Relaxed structures from a DFT study of interstitial Co at the intrinsic stacking fault on (111) in Si (Fd-3m)

They can include metastable forms and reference structures, such as a clean host or a free molecule. Learned potentials proposed many of the starting structures, and made any amorphous part.

A guest at one site (CoSi192, charge +1, net moment 2 μB), relaxed in r2SCAN:
193
Lattice="11.5496 -6.6682 0 0 13.3363 0 0 0 25.1894" pbc="T T T"
Co 0.961 11.67 1.158
Si 5.801 -3.322 2.328
Si 9.63 -3.34 2.338
Si 3.879 0.007 2.343
Si 7.714 -0.001 2.335
Si 11.547 -0.012 2.343
Si 1.947 3.341 2.328
Si 5.784 3.328 2.337
Si 9.63 3.338 2.336
Si 3.856 6.651 2.333
Si 7.68 6.67 2.342
Si 11.499 6.692 2.358
Si 1.959 9.94 2.429
Si 7.709 -4.448 3.132
Si 5.796 -1.108 3.131
Si 9.628 -1.12 3.134
Si 0.027 2.242 3.126
Si 3.86 2.227 3.133
Si 7.708 2.218 3.128
Si 11.538 2.202 3.149
Si 5.772 5.544 3.134
Si 1.927 5.558 3.13
Si 9.594 5.555 3.143
Si 3.914 8.864 3.128
Si 2.003 -1.132 3.198
Si 11.545 -4.446 5.488
Si 5.77 -1.109 5.487
Si 9.616 -1.113 5.49
Si 3.848 2.222 5.489
Si 7.697 2.223 5.486
Si 11.538 2.212 5.502
Si 1.92 5.554 5.486
Si 5.764 5.555 5.489
Si 9.607 5.558 5.499
Si 3.847 8.89 5.487
Si 7.693 8.891 5.488
Si 1.894 12.231 5.535
Si 9.618 -5.554 6.273
Si 7.692 -2.224 6.274
Si 11.543 -2.221 6.27
Si 1.92 1.125 6.284
Si 5.773 1.112 6.272
Si 9.613 1.106 6.28
Si 3.842 4.444 6.275
Si 7.686 4.443 6.277
Si 11.523 4.434 6.282
Si 1.923 7.776 6.271
Si 5.772 7.777 6.274
Si 3.845 11.114 6.269
Si 9.621 -5.555 8.628
Si 7.695 -2.223 8.629
Si 11.545 -2.224 8.627
Si 1.921 1.115 8.637
Si 5.772 1.112 8.628
Si 9.618 1.109 8.633
Si 3.845 4.445 8.629
Si 7.693 4.445 8.631
Si 11.541 4.444 8.636
Si 1.923 7.779 8.626
Si 5.771 7.779 8.629
Si 3.845 11.114 8.627
Si 9.621 -3.333 9.415
Si 3.848 0.001 9.415
Si 7.694 -0.002 9.418
Si 11.547 -0.001 9.413
Si 1.921 3.337 9.42
Si 5.769 3.334 9.417
Si 9.617 3.332 9.419
Si 3.847 6.668 9.416
Si 7.697 6.668 9.415
Si 11.545 6.669 9.417
Si 1.921 10.001 9.414
Si 5.771 10.002 9.414
Si 11.547 -6.668 11.79
Si 9.622 -3.334 11.788
Si 3.848 0 11.788
Si 7.697 0 11.79
Si 11.548 0 11.787
Si 1.922 3.336 11.791
Si 5.772 3.335 11.789
Si 9.621 3.334 11.791
Si 3.848 6.668 11.788
Si 7.698 6.669 11.788
Si 1.923 10.003 11.788
Si 5.772 10.002 11.788
Si 9.622 -5.556 12.579
Si 3.847 -2.223 12.578
Si 7.697 -2.223 12.579
Si 11.546 -2.222 12.578
Si 1.923 1.112 12.579
Si 5.773 1.112 12.578
Si 9.623 1.111 12.578
Si 3.847 4.446 12.58
Si 7.697 4.446 12.579
Si 11.547 4.446 12.579
Si 1.923 7.78 12.577
Si 5.773 7.78 12.579
Si 9.624 -5.556 14.952
Si 3.85 -2.222 14.951
Si 7.699 -2.222 14.952
Si 1.925 1.113 14.952
Si 5.775 1.113 14.951
Si 9.625 1.112 14.951
Si -0.001 4.446 14.951
Si 3.849 4.446 14.953
Si 7.699 4.447 14.951
Si 1.925 7.78 14.95
Si 5.775 7.78 14.952
Si -0.001 11.114 14.952
Si 5.774 -3.334 15.739
Si 9.624 -3.333 15.738
Si 0 0.001 15.739
Si 3.851 0.001 15.735
Si 7.7 0.001 15.737
Si 1.924 3.336 15.739
Si 5.775 3.336 15.737
Si 9.624 3.335 15.738
Si 0 6.668 15.735
Si 3.85 6.669 15.738
Si 7.701 6.669 15.739
Si 1.925 10.003 15.737
Si 5.775 -3.333 18.094
Si 9.625 -3.332 18.093
Si 0.001 0.002 18.094
Si 3.854 0.003 18.089
Si 7.702 0.002 18.091
Si 1.924 3.336 18.095
Si 5.777 3.337 18.09
Si 9.624 3.335 18.093
Si 0.001 6.666 18.089
Si 3.85 6.668 18.093
Si 7.7 6.67 18.094
Si 1.926 10.002 18.092
Si 7.701 -4.444 18.875
Si 1.93 -1.109 18.868
Si 5.778 -1.11 18.873
Si 9.626 -1.11 18.875
Si -0.001 2.224 18.878
Si 3.853 2.226 18.871
Si 7.699 2.223 18.876
Si 1.926 5.559 18.877
Si 5.776 5.558 18.875
Si 9.626 5.558 18.877
Si 0 8.888 18.867
Si 3.85 8.89 18.876
Si 7.7 -4.442 21.232
Si 1.949 -1.099 21.223
Si 5.786 -1.108 21.229
Si 9.629 -1.108 21.231
Si -0.001 2.227 21.235
Si 3.859 2.229 21.225
Si 7.699 2.223 21.233
Si 1.929 5.556 21.235
Si 5.779 5.56 21.231
Si 9.626 5.557 21.237
Si 0.002 8.879 21.221
Si 3.853 8.889 21.233
Si 9.624 -5.555 22.019
Si 3.864 -2.223 22.007
Si 7.707 -2.22 22.017
Si 1.934 1.123 22.004
Si 5.775 1.112 22.02
Si 9.623 1.113 22.017
Si 0.002 4.45 22.02
Si 3.855 4.449 22.016
Si 7.701 4.444 22.019
Si 1.927 7.781 22.018
Si 5.778 7.78 22.018
Si 0.028 11.108 21.971
Si 11.469 4.467 24.308
Si 3.877 -2.22 24.363
Si 7.7 -2.208 24.372
Si 11.544 -2.223 24.376
Si 1.934 1.133 24.357
Si 5.763 1.117 24.378
Si 9.611 1.108 24.373
Si 7.675 4.443 24.375
Si 3.843 4.455 24.372
Si 1.895 7.761 24.38
Si 5.763 7.783 24.374
Si 9.557 7.808 24.379
Si 11.512 -6.605 25.077
Si 1.972 9.98 25.148
Si 5.792 -3.335 25.163
Si 9.616 -3.316 25.173
Si 3.841 -0.002 25.17
Si 7.687 0.007 25.169
Si 11.524 -0.006 25.178
Si 1.924 3.347 25.163
Si 5.757 3.337 25.171
Si 9.593 3.328 25.163
Si 3.842 6.675 25.168
Si 7.671 6.657 25.178

A guest at one site (CoSi192, charge +1, net moment 2 μB), relaxed in r2SCAN:
193
Lattice="11.5496 -6.6682 0 0 13.3363 0 0 0 25.1894" pbc="T T T"
Si 5.78 -3.332 2.331
Si 9.631 -3.332 2.334
Si 0.005 0.003 2.335
Si 3.855 0.002 2.332
Si 7.706 0.002 2.333
Si 1.929 3.338 2.332
Si 5.782 3.339 2.328
Si 9.633 3.339 2.327
Si 0.005 6.672 2.331
Si 3.854 6.673 2.333
Si 7.707 6.673 2.327
Si 1.93 10.007 2.334
Si 7.705 -4.442 3.115
Si 1.93 -1.107 3.119
Si 5.779 -1.11 3.114
Si 9.632 -1.11 3.118
Si 0.007 2.225 3.119
Si 3.856 2.226 3.108
Si 7.709 2.227 3.106
Si 1.928 5.56 3.114
Si 5.783 5.563 3.107
Si 9.629 5.56 3.115
Si 0.005 8.894 3.115
Si 3.855 8.897 3.118
Si 7.705 -4.443 5.472
Si 1.929 -1.108 5.479
Si 5.781 -1.111 5.471
Si 9.63 -1.109 5.476
Si 0.005 2.224 5.48
Si 3.867 2.233 5.464
Si 7.715 2.23 5.46
Si 1.928 5.562 5.471
Si 5.788 5.567 5.46
Si 9.627 5.559 5.472
Si 0.005 8.894 5.472
Si 3.854 8.894 5.476
Si 1.945 1.123 6.246
Si 5.792 1.117 6.231
Si 3.863 4.458 6.232
Si 9.627 -5.557 6.257
Si 3.854 -2.217 6.263
Si 7.705 -2.221 6.257
Si 9.63 1.114 6.257
Si 0.007 4.446 6.263
Si 7.702 4.447 6.255
Si 1.928 7.783 6.257
Si 5.78 7.784 6.257
Si 0.001 11.116 6.257
Si 7.691 -2.224 8.61
Si 11.508 -2.211 8.624
Si 1.883 1.088 8.605
Si 5.794 1.112 8.582
Si 9.616 1.111 8.611
Si 7.696 4.443 8.611
Si 11.533 4.435 8.611
Si 3.859 4.462 8.582
Si 1.919 7.773 8.61
Si 5.77 7.772 8.611
Si 9.607 7.771 8.611
Si 3.839 11.072 8.624
Si 3.877 -0.025 9.344
Si 1.917 3.371 9.345
Si 9.602 -3.348 9.412
Si 7.699 -0.007 9.41
Si 11.54 0.01 9.412
Si 5.765 3.329 9.407
Si 9.612 3.327 9.41
Si 11.517 6.65 9.412
Si 3.843 6.671 9.41
Si 7.687 6.661 9.41
Si 1.901 9.991 9.412
Si 5.778 9.99 9.412
Co 3.234 1.867 10.6
Si 9.602 -3.348 11.781
Si 3.876 -0.026 11.847
Si 7.697 -0.007 11.783
Si 11.54 0.01 11.782
Si 5.764 3.328 11.788
Si 9.611 3.326 11.782
Si 1.916 3.37 11.847
Si 11.514 6.648 11.781
Si 3.842 6.67 11.783
Si 7.685 6.661 11.782
Si 1.902 9.99 11.781
Si 5.778 9.99 11.782
Si 7.691 -2.224 12.586
Si 11.509 -2.211 12.572
Si 1.878 1.085 12.592
Si 5.792 1.112 12.617
Si 9.614 1.109 12.585
Si 7.695 4.443 12.585
Si 11.532 4.433 12.584
Si 3.858 4.461 12.617
Si 1.919 7.773 12.586
Si 5.768 7.772 12.585
Si 9.605 7.771 12.584
Si 3.839 11.073 12.572
Si 9.629 -5.554 14.956
Si 3.855 -2.218 14.952
Si 7.705 -2.218 14.959
Si 1.95 1.126 14.968
Si 5.792 1.12 14.986
Si 9.631 1.116 14.958
Si 0.006 4.448 14.952
Si 7.706 4.449 14.959
Si 3.866 4.456 14.986
Si 1.931 7.782 14.959
Si 5.782 7.783 14.958
Si 0.004 11.116 14.956
Si 5.781 -3.33 15.744
Si 9.631 -3.332 15.743
Si 0.011 0.007 15.734
Si 3.865 0.002 15.75
Si 1.934 3.347 15.75
Si 9.631 3.338 15.748
Si 0.007 6.672 15.744
Si 7.706 6.672 15.748
Si 1.93 10.007 15.743
Si 7.715 0.001 15.756
Si 5.789 3.343 15.764
Si 3.858 6.681 15.755
Si 5.779 -3.33 18.1
Si 9.631 -3.33 18.1
Si 0.011 0.006 18.094
Si 3.857 0.002 18.106
Si 7.709 0.003 18.109
Si 1.93 3.34 18.106
Si 5.783 3.339 18.115
Si 9.631 3.338 18.102
Si 0.006 6.67 18.1
Si 3.857 6.675 18.109
Si 7.706 6.672 18.102
Si 1.932 10.006 18.1
Si 7.706 -4.441 18.882
Si 1.931 -1.108 18.884
Si 5.783 -1.109 18.887
Si 9.633 -1.109 18.888
Si 0.006 2.227 18.884
Si 3.856 2.226 18.886
Si 7.709 2.226 18.89
Si 1.931 5.563 18.887
Si 5.782 5.563 18.89
Si 9.634 5.563 18.88
Si 0.007 8.894 18.882
Si 3.856 8.898 18.888
Si 7.706 -4.441 21.24
Si 1.931 -1.107 21.241
Si 5.782 -1.108 21.244
Si 9.632 -1.109 21.244
Si 0.006 2.226 21.241
Si 3.856 2.226 21.243
Si 7.707 2.226 21.245
Si 1.931 5.561 21.244
Si 5.781 5.562 21.245
Si 9.633 5.562 21.238
Si 0.007 8.895 21.24
Si 3.856 8.896 21.244
Si 9.632 -5.552 22.023
Si 3.856 -2.218 22.026
Si 7.707 -2.219 22.026
Si 1.931 1.115 22.025
Si 5.782 1.115 22.026
Si 9.632 1.115 22.026
Si 0.007 4.449 22.026
Si 3.856 4.45 22.026
Si 7.708 4.451 22.023
Si 1.931 7.785 22.026
Si 5.781 7.785 22.026
Si 0.007 11.118 22.023
Si 9.632 -5.552 24.38
Si 3.856 -2.219 24.382
Si 7.706 -2.22 24.383
Si 1.931 1.115 24.382
Si 5.781 1.114 24.382
Si 9.631 1.115 24.382
Si 0.006 4.449 24.382
Si 3.855 4.45 24.382
Si 7.708 4.45 24.38
Si 1.93 7.784 24.383
Si 5.781 7.784 24.382
Si 0.007 11.118 24.38
Si 5.781 -3.33 25.165
Si 9.632 -3.331 25.166
Si 0.006 0.004 25.166
Si 3.856 0.004 25.165
Si 7.707 0.002 25.165
Si 1.931 3.338 25.165
Si 5.782 3.338 25.161
Si 9.633 3.338 25.161
Si 0.006 6.672 25.165
Si 3.855 6.673 25.165
Si 7.707 6.673 25.161
Si 1.931 10.007 25.166

A guest at one site (CoSi192, charge +1, net moment 2 μB), relaxed in r2SCAN:
193
Lattice="11.5496 -6.6682 0 0 13.3363 0 0 0 25.1894" pbc="T T T"
Si 9.613 -3.328 2.324
Si 3.848 0 2.328
Si 7.694 0.003 2.33
Si 11.545 0.002 2.331
Si 1.92 3.338 2.328
Si 5.774 3.339 2.327
Si 9.62 3.335 2.332
Si 3.846 6.671 2.332
Si 7.695 6.67 2.331
Si 11.543 6.669 2.329
Si 1.92 9.999 2.327
Si 5.768 10.004 2.33
Si 11.539 -4.44 3.098
Si 5.771 -1.11 3.115
Si 9.619 -1.108 3.112
Si 3.849 2.226 3.101
Si 7.695 2.224 3.116
Si 11.545 2.224 3.114
Si 1.921 5.56 3.114
Si 5.771 5.559 3.114
Si 9.62 5.558 3.115
Si 3.845 8.893 3.116
Si 7.693 8.893 3.112
Si 1.921 12.223 3.101
Si 11.515 -4.426 5.45
Si 5.774 -1.112 5.472
Si 9.615 -1.105 5.468
Si 3.863 2.233 5.456
Si 7.694 2.226 5.473
Si 11.544 2.221 5.471
Si 1.922 5.561 5.471
Si 5.773 5.561 5.471
Si 9.619 5.556 5.471
Si 3.844 8.893 5.473
Si 7.688 8.894 5.468
Si 1.922 12.207 5.456
Si 11.541 -2.211 6.249
Si 1.905 1.122 6.155
Si 9.61 7.78 6.249
Si 3.851 -2.22 6.259
Si 7.698 -2.222 6.259
Si 5.772 1.108 6.259
Si 9.619 1.115 6.259
Si 3.848 4.449 6.253
Si 7.695 4.447 6.259
Si 11.544 4.444 6.253
Si 1.92 7.782 6.259
Si 5.768 7.782 6.259
Si 1.989 1.073 8.47
Si 9.608 -5.546 8.602
Si 7.699 -2.223 8.614
Si 11.531 -2.215 8.602
Si 5.791 1.113 8.616
Si 9.626 1.113 8.614
Si 3.878 4.441 8.609
Si 7.708 4.449 8.613
Si 1.925 7.77 8.613
Si 5.773 7.776 8.614
Si 0.016 11.09 8.608
Si 3.856 11.097 8.616
Si 9.621 -3.333 9.411
Si 3.866 -0.01 9.394
Si 7.708 -0.004 9.41
Si 11.547 0.002 9.41
Si 5.79 3.329 9.412
Si 9.627 3.334 9.411
Si 1.925 3.391 9.392
Si 11.499 6.638 9.392
Si 3.85 6.665 9.411
Si 7.696 6.668 9.41
Si 1.936 9.99 9.412
Si 5.781 9.996 9.411
Co 1.448 1.386 10.597
Si 9.622 -3.333 11.784
Si 3.864 -0.009 11.796
Si 7.707 -0.004 11.783
Si 11.547 0.003 11.783
Si 5.789 3.329 11.782
Si 9.626 3.335 11.782
Si 1.924 3.392 11.799
Si 11.498 6.639 11.799
Si 3.849 6.665 11.782
Si 7.695 6.668 11.783
Si 1.935 9.991 11.782
Si 5.78 9.996 11.783
Si 9.607 -5.547 12.596
Si 7.7 -2.224 12.583
Si 11.532 -2.214 12.596
Si 5.789 1.112 12.58
Si 9.626 1.114 12.583
Si 3.875 4.442 12.588
Si 7.707 4.449 12.584
Si 1.925 7.771 12.584
Si 5.773 7.776 12.583
Si 0.015 11.092 12.588
Si 3.856 11.099 12.58
Si 1.989 1.073 12.727
Si 7.694 -2.22 14.956
Si 11.535 -2.214 14.967
Si 5.772 1.115 14.955
Si 9.619 1.114 14.956
Si 3.853 4.448 14.961
Si 7.697 4.449 14.957
Si 11.548 4.441 14.961
Si 1.92 7.779 14.957
Si 5.769 7.782 14.956
Si 9.61 7.786 14.967
Si 3.845 11.114 14.955
Si 1.91 1.119 15.058
Si 5.771 -3.331 15.746
Si 7.695 0.001 15.746
Si 5.774 3.335 15.749
Si 9.619 3.335 15.748
Si 3.845 6.672 15.748
Si 1.923 10.001 15.749
Si 9.615 -3.329 15.755
Si 3.858 -0.005 15.761
Si 11.543 0.008 15.751
Si 1.917 3.366 15.764
Si 7.689 6.669 15.751
Si 11.518 6.658 15.764
Si 5.769 -3.332 18.102
Si 9.617 -3.331 18.109
Si 3.848 0 18.114
Si 7.695 0.002 18.102
Si 11.544 0.004 18.106
Si 1.919 3.342 18.117
Si 5.772 3.336 18.104
Si 9.62 3.336 18.104
Si 3.845 6.67 18.103
Si 7.692 6.67 18.106
Si 11.539 6.668 18.117
Si 1.921 10.003 18.104
Si 11.542 -4.442 18.89
Si 5.774 -1.112 18.889
Si 9.619 -1.107 18.888
Si 3.847 2.226 18.888
Si 7.696 2.224 18.887
Si 11.545 2.226 18.887
Si 1.92 5.566 18.892
Si 5.769 5.558 18.887
Si 9.614 5.556 18.892
Si 3.846 8.893 18.887
Si 7.693 8.893 18.888
Si 1.92 12.225 18.888
Si 11.544 -4.443 21.245
Si 5.77 -1.11 21.244
Si 9.619 -1.108 21.244
Si 3.845 2.225 21.244
Si 7.695 2.225 21.243
Si 11.544 2.225 21.244
Si 1.92 5.561 21.246
Si 5.769 5.559 21.244
Si 9.618 5.558 21.246
Si 3.845 8.893 21.243
Si 7.693 8.893 21.244
Si 1.919 12.227 21.244
Si 9.618 -5.554 22.026
Si 3.845 -2.221 22.025
Si 7.694 -2.22 22.025
Si 11.544 -2.219 22.026
Si 1.92 1.114 22.026
Si 5.77 1.114 22.025
Si 9.62 1.114 22.026
Si 3.845 4.448 22.026
Si 7.693 4.447 22.026
Si 11.544 4.447 22.026
Si 1.92 7.783 22.026
Si 5.769 7.781 22.026
Si 9.618 -5.554 24.381
Si 7.692 -2.219 24.38
Si 11.544 -2.22 24.381
Si 1.92 1.113 24.382
Si 5.77 1.114 24.38
Si 9.62 1.114 24.382
Si 3.845 4.448 24.382
Si 7.695 4.448 24.382
Si 11.544 4.447 24.382
Si 1.92 7.781 24.382
Si 5.77 7.781 24.382
Si 3.844 11.115 24.38
Si 11.544 -6.666 25.162
Si 5.769 -3.332 25.164
Si 9.617 -3.33 25.16
Si 3.846 0.002 25.161
Si 7.694 0.003 25.164
Si 11.545 0.002 25.164
Si 1.92 3.337 25.162
Si 5.771 3.337 25.161
Si 9.619 3.336 25.165
Si 3.845 6.671 25.165
Si 7.695 6.67 25.164
Si 1.92 10.003 25.162

A guest at one site (CoSi192, charge +1, net moment 2 μB), relaxed in r2SCAN:
193
Lattice="11.5496 -6.6682 0 0 13.3363 0 0 0 25.1894" pbc="T T T"
Si 7.74 -0.023 -0.002
Si 11.511 6.646 -0.002
Si 3.851 6.713 -0.002
Si 5.775 -3.335 2.34
Si 9.624 -3.334 2.34
Si 3.85 0.009 2.346
Si 1.933 3.329 2.346
Si 5.767 3.329 2.346
Si 9.624 3.334 2.34
Si 0 6.668 2.34
Si 7.699 6.668 2.34
Si 1.925 10.002 2.34
Si 7.701 -0.001 2.352
Si 3.85 6.669 2.353
Si 11.548 6.667 2.352
Si 7.7 -4.446 3.125
Si 1.926 -1.113 3.125
Si 5.773 -1.113 3.125
Si 9.628 -1.114 3.129
Si 0 2.224 3.125
Si 3.85 2.222 3.138
Si 7.7 2.224 3.125
Si 1.923 5.555 3.125
Si 5.776 5.556 3.125
Si 9.621 5.554 3.129
Si 0 8.89 3.125
Si 3.85 8.895 3.129
Si 7.699 -4.446 5.482
Si 1.926 -1.111 5.484
Si 5.773 -1.111 5.483
Si 9.625 -1.112 5.485
Si 0.001 2.223 5.483
Si 3.85 2.222 5.494
Si 7.698 2.223 5.483
Si 1.925 5.555 5.483
Si 5.775 5.555 5.484
Si 9.624 5.556 5.485
Si 0 8.89 5.482
Si 3.85 8.891 5.485
Si 9.625 -5.557 6.266
Si 3.85 -2.223 6.268
Si 7.699 -2.223 6.266
Si 1.924 1.11 6.269
Si 5.776 1.11 6.269
Si 9.624 1.112 6.266
Si 0 4.445 6.268
Si 3.85 4.447 6.269
Si 7.7 4.445 6.268
Si 1.924 7.779 6.266
Si 5.775 7.779 6.266
Si 0.001 11.113 6.266
Si 9.625 -5.557 8.622
Si 3.85 -2.223 8.623
Si 7.699 -2.223 8.622
Si 1.924 1.11 8.624
Si 5.775 1.11 8.624
Si 9.624 1.111 8.622
Si 0 4.445 8.623
Si 3.85 4.445 8.624
Si 7.7 4.445 8.623
Si 1.924 7.778 8.622
Si 5.775 7.778 8.622
Si 0 11.113 8.622
Si 5.775 -3.335 9.409
Si 9.624 -3.335 9.409
Si -0.001 -0.001 9.41
Si 3.85 -0.001 9.41
Si 7.7 -0.001 9.41
Si 1.925 3.334 9.41
Si 5.775 3.334 9.41
Si 9.625 3.334 9.409
Si 0 6.668 9.409
Si 3.85 6.668 9.41
Si 7.7 6.668 9.409
Si 1.925 10.001 9.409
Si 5.775 -3.335 11.783
Si 9.624 -3.335 11.783
Si -0.001 -0.001 11.784
Si 3.85 -0.001 11.784
Si 7.7 -0.001 11.784
Si 1.925 3.334 11.784
Si 5.775 3.334 11.784
Si 9.625 3.333 11.783
Si 0 6.668 11.783
Si 3.85 6.669 11.784
Si 7.7 6.668 11.783
Si 1.925 10.002 11.783
Si 9.624 -5.557 12.575
Si 3.85 -2.224 12.573
Si 7.7 -2.223 12.575
Si 1.924 1.111 12.573
Si 5.775 1.111 12.573
Si 9.625 1.111 12.575
Si -0.001 4.445 12.573
Si 3.85 4.445 12.573
Si 7.7 4.445 12.573
Si 1.925 7.779 12.575
Si 5.775 7.779 12.575
Si 0 11.113 12.575
Si 9.624 -5.557 14.949
Si 7.7 -2.224 14.949
Si 11.548 -2.222 14.947
Si 1.924 1.11 14.946
Si 5.776 1.11 14.946
Si 9.625 1.111 14.949
Si 3.85 4.446 14.946
Si 7.702 4.446 14.946
Si 1.925 7.78 14.949
Si 5.775 7.78 14.949
Si 0 11.113 14.949
Si 3.85 11.111 14.947
Si 5.775 -3.334 15.737
Si 9.626 -3.335 15.737
Si 0 0 15.736
Si 3.85 -0.001 15.73
Si 7.7 0 15.736
Si 1.924 3.334 15.73
Si 5.776 3.334 15.73
Si 9.624 3.333 15.737
Si 0.001 6.668 15.737
Si 3.85 6.668 15.736
Si 7.699 6.668 15.737
Si 1.925 10.003 15.737
Si 5.775 -3.335 18.093
Si 9.624 -3.335 18.093
Si -0.001 -0.001 18.091
Si 3.85 -0.012 18.085
Si 7.7 -0.001 18.091
Si 1.914 3.34 18.085
Si 5.786 3.34 18.085
Si 9.625 3.334 18.093
Si 0 6.668 18.093
Si 3.85 6.669 18.091
Si 7.7 6.668 18.093
Si 1.925 10.002 18.093
Si 3.85 2.223 18.828
Si 7.7 -4.446 18.876
Si 1.923 -1.111 18.878
Si 5.777 -1.111 18.878
Si 9.625 -1.112 18.875
Si -0.001 2.22 18.878
Si 7.7 2.22 18.878
Si 1.926 5.558 18.878
Si 5.773 5.558 18.878
Si 9.625 5.556 18.875
Si 0 8.891 18.876
Si 3.85 8.891 18.875
Si 7.699 -4.446 21.232
Si 11.546 -4.434 21.236
Si 5.766 -1.121 21.236
Si 9.617 -1.108 21.23
Si 3.85 2.222 21.18
Si 7.703 2.234 21.236
Si 1.912 5.553 21.236
Si 5.787 5.553 21.236
Si 9.632 5.561 21.23
Si 0 8.89 21.232
Si 3.85 8.881 21.23
Si 1.933 12.215 21.236
Si 9.626 -5.556 22.022
Si 7.698 -2.222 22.022
Si 11.539 -2.217 22.019
Si 1.917 1.107 22.017
Si 5.782 1.106 22.018
Si 9.623 1.112 22.022
Si 3.85 4.454 22.018
Si 7.71 4.451 22.019
Si 1.925 7.777 22.022
Si 5.775 7.777 22.022
Si 0.002 11.114 22.022
Si 3.85 11.101 22.019
Co 3.85 2.223 23.593
Si 7.703 -2.233 24.377
Si 11.546 -2.222 24.369
Si 1.88 1.085 24.399
Si 5.82 1.084 24.399
Si 9.636 1.113 24.377
Si 7.702 4.446 24.369
Si 11.546 4.435 24.377
Si 3.849 4.498 24.399
Si 1.918 7.787 24.377
Si 5.782 7.788 24.377
Si 9.614 7.781 24.377
Si 3.849 11.11 24.369
Si 5.775 -3.328 25.174
Si 9.629 -3.337 25.174
Si 3.85 -0.008 25.176
Si 1.918 3.338 25.176
Si 5.781 3.337 25.175
Si 9.62 3.331 25.174
Si 0.005 6.665 25.174
Si 7.695 6.665 25.174
Si 1.925 10.007 25.174
